Relaxed point defects in Ti4Ge3Si (P21/m)

Each is one defect in a periodic cell, named by the atoms that it adds and removes. Nearby atoms may have rearranged, and its site needn't be the most stable one. Unless it was free, the lattice is the bulk crystal's, which may come from another functional.

One interstitial N atom (Ge24NSi8Ti32), relaxed in PBEsol with the lattice free:
65
Lattice="-5.0144 0.0104 -13.2737 10.0628 7.3387 13.2744 10.0822 -7.3724 13.2787" pbc="T T T"
Ti -1.836 -0.925 -7.723
Ge -0.798 0.921 -6.282
Ti -0.605 -0.919 -4.439
Si 1.8 -0.924 -3.611
Si 1.785 2.762 -3.61
Ti 0.692 0.912 -2.189
Ti 3.234 -4.619 -1.202
Ti 3.233 -0.927 -1.199
Ti 3.226 2.771 -1.203
Ge 0.84 -0.924 -0.341
Ge 4.278 -2.789 0.287
Ge 4.267 0.938 0.281
Ge 4.263 4.592 0.336
Ti 1.875 0.928 1.189
Ti 4.473 -0.924 2.038
Ti 4.355 -4.582 2.17
Ti 4.36 2.727 2.159
Ge 6.937 -0.942 2.948
Ge 6.768 -4.555 3.025
Ge 6.759 2.691 3.044
Ge 6.707 6.437 2.972
Si 3.236 -2.73 3.593
Si 3.18 0.94 3.569
N 4.317 -1.085 3.97
Ti 5.67 -2.629 4.497
Ti 5.603 0.697 4.458
Ti 5.72 4.604 4.48
Ti 8.266 -4.647 5.406
Ti 8.237 -0.936 5.399
Ti 8.26 2.779 5.396
Ge 5.867 -4.596 6.296
Ge 5.854 2.713 6.265
Ge 5.928 -0.934 6.483
Ge 9.264 -2.795 6.958
Ge 9.249 0.921 6.959
Ge 9.275 4.571 6.998
Ti 6.894 -2.813 7.904
Ti 6.883 0.945 7.902
Ti 6.853 4.57 7.867
Ti 9.474 -4.615 8.808
Ti 9.453 -0.936 8.802
Ti 9.466 2.739 8.81
Si 11.858 -0.943 9.648
Si 11.859 2.729 9.669
Ge 8.346 -6.455 10.262
Ge 8.345 -2.779 10.267
Ge 8.338 0.908 10.267
Ge 8.332 4.583 10.256
Ti 10.772 -2.783 11.081
Ti 10.765 0.903 11.082
Ti 10.761 4.579 11.088
Ti 13.32 -0.944 12.072
Ge 10.912 -4.627 12.921
Ge 10.924 -0.939 12.887
Ge 10.907 2.752 12.928
Ge 14.333 0.899 13.611
Ti 11.93 -2.778 14.438
Ti 11.918 0.895 14.449
Ti 11.958 4.569 14.49
Ti 14.443 -0.933 15.431
Si 13.415 -2.8 16.9
Si 13.384 0.914 16.901
Ti 15.765 0.884 17.758
Ge 15.878 -0.945 19.625
Ti 16.932 0.896 21.15
